Relaxed crystal structures

Ni2B6O11 (P3121), relaxed in r2SCAN+U:
{"group": "P3_121", "cell": {"a": 4.259, "c": 27.912}, "sites": [["Ni", "6c", 0.0649, 0.1008, 0.438], ["B", "6c", 0.3818, 0.8039, 0.3909], ["B", "6c", 0.6937, 0.4861, 0.3618], ["B", "6c", 0.3452, 0.7023, 0.4854], ["O", "6c", 0.1948, 0.63, 0.4356], ["O", "6c", 0.4685, 0.1758, 0.3922], ["O", "6c", 0.7121, 0.7998, 0.3831], ["O", "6c", 0.0889, 0.5694, 0.3536], ["O", "6c", 0.6786, 0.0446, 0.486], ["O", "3b", 0.6081, 0, "5/6"]]}

NiB2O4 (P6122), relaxed in r2SCAN+U:
{"group": "P6_122", "cell": {"a": 4.257, "c": 21.064}, "sites": [["Ni", "6b", 0.954, 0.977, "1/12"], ["B", "12c", 0.243, 0.6404, 0.0191], ["O", "6b", 0.0782, 0.5391, "1/12"], ["O", "12c", 0.5776, 0.631, 0.0207], ["O", "6a", 0.2923, 0, 0]]}

Ni3HfB2O8 (P21/c), relaxed in r2SCAN+U:
{"group": "P2_1/n", "cell": {"a": 4.557, "b": 9.937, "c": 5.903, "beta": 89.83}, "sites": [["Hf", "2a", 0, 0, 0], ["Ni", "2d", 0, 0, 0.5], ["Ni", "4e", 0.9906, 0.2755, 0.2484], ["B", "4e", 0.4209, 0.0974, 0.2602], ["O", "4e", 0.7369, 0.0929, 0.2473], ["O", "4e", 0.2109, 0.4522, 0.2453], ["O", "4e", 0.2828, 0.1607, 0.0471], ["O", "4e", 0.2805, 0.1622, 0.4523]]}

Ni2B6O11 (C2), relaxed in r2SCAN+U:
{"group": "C2", "cell": {"a": 7.305, "b": 4.28, "c": 9.39, "beta": 94.04}, "sites": [["Ni", "4c", 0.0007, 0.052, 0.3149], ["B", "4c", 0.6125, 1.0002, 0.1715], ["B", "4c", 0.7632, 0.4698, 0.0843], ["B", "4c", 0.6754, 0.995, 0.4564], ["O", "4c", 0.7097, 0.8955, 0.3066], ["O", "4c", 0.925, 0.4032, 0.1771], ["O", "4c", 0.6105, 0.3295, 0.1459], ["O", "4c", 0.7188, 0.8236, 0.0604], ["O", "4c", 0.6778, 0.3314, 0.4596], ["O", "2b", 0, 0.362, 0.5]]}

Ni2B6O11 (C2), relaxed in r2SCAN+U:
{"group": "C2", "cell": {"a": 7.386, "b": 4.236, "c": 19.443, "beta": 96.29}, "sites": [["Ni", "4c", 0.0868, 0.1296, 0.1505], ["Ni", "4c", 0.2145, -0.012, 0.448], ["B", "4c", 0.4228, 0.0803, 0.0835], ["B", "4c", 0.2522, 0.5538, 0.0407], ["B", "4c", 0.9036, 0.6399, 0.2177], ["B", "4c", 0.2306, 0.6377, 0.2605], ["B", "4c", 0.3498, 0.4404, 0.3865], ["B", "4c", 0.4971, 0.9117, 0.3419], ["O", "4c", 0.368, 0.969, 0.1508], ["O", "4c", 0.1062, 0.4791, 0.0811], ["O", "4c", 0.4152, 0.4136, 0.0736], ["O", "4c", 0.2865, 0.9087, 0.0308], ["O", "4c", 0.2619, 0.3675, 0.2188], ["O", "4c", 0.0745, 0.8001, 0.228], ["O", "4c", 0.8912, 0.3745, 0.2712], ["O", "4c", 0.3955, 0.1091, 0.3852], ["O", "4c", 0.5126, 0.6067, 0.3733], ["O", "4c", 0.1888, 0.5303, 0.3312], ["O", "4c", 0.2796, 0.5122, 0.4514]]}
